Relaxed surfaces of Pb3GeTe4 (P4/mmm)

Miller indices refer to the conventional cell with roughly a = 4.5 Å, c = 12.7 Å. A slab's termination, or an adsorbate's site, needn't be the most stable one. Unless it was free, the lattice is the bulk crystal's, which may come from another functional.

A (110) slab (3 Ge, 9 Pb and 12 Te atoms), relaxed in RPBE with the first 8 atoms held:
24
Lattice="6.5367 0 0 0 13.0563 0 0 0 20.9567" pbc="T T F"
Pb 0 0 10.478
Te 3.268 0 10.478
Pb 3.268 3.317 10.478
Te 0 3.432 10.478
Ge 0 6.528 10.478
Te 3.268 6.528 10.478
Te 0 9.624 10.478
Pb 3.268 9.74 10.478
Te 0 0 7.209
Te 3.268 3.447 7.2
Te 3.268 9.609 7.2
Pb 3.268 0 7.338
Pb 0 3.316 7.331
Pb 0 9.741 7.331
Te 0 6.528 7.47
Ge 3.268 6.528 7.602
Ge 3.268 6.528 13.355
Te 0 6.528 13.487
Pb 3.268 0 13.619
Pb 0 3.316 13.626
Pb 0 9.741 13.626
Te 0 0 13.748
Te 3.268 3.447 13.757
Te 3.268 9.609 13.757

A (110) slab with H added as an adsorbate (3 Ge, 1 H, 9 Pb and 12 Te atoms), relaxed in RPBE with the first 16 atoms held:
25
Lattice="6.5367 0 0 0 13.0563 0 0 0 20.9567" pbc="T T F"
Te 3.268 3.447 5.95
Te 3.268 9.609 5.95
Te 0 0 5.959
Pb 3.268 0 6.088
Pb 0 3.316 6.081
Pb 0 9.741 6.081
Te 0 6.528 6.22
Ge 3.268 6.528 6.352
Pb 0 0 9.228
Te 3.268 0 9.228
Pb 3.268 3.317 9.228
Te 0 3.432 9.228
Ge 0 6.528 9.228
Te 3.268 6.528 9.228
Te 0 9.624 9.228
Pb 3.268 9.74 9.228
Ge 2.786 6.003 12.072
Pb 6.463 3.178 12.405
Te 0.203 6.528 12.424
Pb 0.091 9.713 12.408
Pb 3.218 12.833 12.437
Te 6.502 0.033 12.549
Te 3.18 3.38 12.621
Te 3.265 9.808 12.552
H 3.688 6.773 13.133

A (110) slab with H added as an adsorbate (3 Ge, 1 H, 9 Pb and 12 Te atoms), relaxed in RPBE with the first 16 atoms held:
25
Lattice="6.5367 0 0 0 13.0563 0 0 0 20.9567" pbc="T T F"
Te 3.268 3.447 5.95
Te 3.268 9.609 5.95
Te 0 0 5.959
Pb 3.268 0 6.088
Pb 0 3.316 6.081
Pb 0 9.741 6.081
Te 0 6.528 6.22
Ge 3.268 6.528 6.352
Pb 0 0 9.228
Te 3.268 0 9.228
Pb 3.268 3.317 9.228
Te 0 3.432 9.228
Ge 0 6.528 9.228
Te 3.268 6.528 9.228
Te 0 9.624 9.228
Pb 3.268 9.74 9.228
Ge 3.696 6.522 12.152
Te 6.417 6.499 12.247
Pb 0.027 3.279 12.389
Pb 0.079 9.73 12.391
Pb 3.264 12.649 12.428
Te 3.309 9.364 12.527
Te 0.001 13.007 12.498
Te 3.278 3.607 12.583
H 3.272 1.655 12.741

A (110) slab with H added as an adsorbate (3 Ge, 1 H, 9 Pb and 12 Te atoms, net moment 0.3 μB), relaxed in RPBE with the first 16 atoms held:
25
Lattice="6.5367 0 0 0 13.0563 0 0 0 20.9567" pbc="T T F"
Te 3.268 3.447 5.95
Te 3.268 9.609 5.95
Te 0 0 5.959
Pb 3.268 0 6.088
Pb 0 3.316 6.081
Pb 0 9.741 6.081
Te 0 6.528 6.22
Ge 3.268 6.528 6.352
Pb 0 0 9.228
Te 3.268 0 9.228
Pb 3.268 3.317 9.228
Te 0 3.432 9.228
Ge 0 6.528 9.228
Te 3.268 6.528 9.228
Te 0 9.624 9.228
Pb 3.268 9.74 9.228
Pb 6.446 3.177 12.387
Te 0.049 6.51 12.362
Pb 6.517 9.675 12.398
Pb 3.19 12.774 12.442
Te 6.493 13.054 12.545
Te 3.098 3.462 12.627
Te 3.239 9.7 12.575
Ge 2.691 6.177 12.754
H 2.786 6.37 14.329

A (110) slab (3 Ge, 9 Pb and 12 Te atoms), relaxed in RPBE with the first 16 atoms held:
24
Lattice="6.5367 0 0 0 13.0563 0 0 0 20.9567" pbc="T T F"
Te 3.268 3.447 5.95
Te 3.268 9.609 5.95
Te 0 0 5.959
Pb 3.268 0 6.088
Pb 0 3.316 6.081
Pb 0 9.741 6.081
Te 0 6.528 6.22
Ge 3.268 6.528 6.352
Pb 0 0 9.228
Te 3.268 0 9.228
Pb 3.268 3.317 9.228
Te 0 3.432 9.228
Ge 0 6.528 9.228
Te 3.268 6.528 9.228
Te 0 9.624 9.228
Pb 3.268 9.74 9.228
Ge 2.855 6.274 12.163
Te 0.134 6.508 12.281
Pb 6.465 3.172 12.393
Pb 0.052 9.663 12.403
Pb 3.22 12.812 12.433
Te 6.531 0.014 12.536
Te 3.138 3.504 12.54
Te 3.288 9.741 12.554
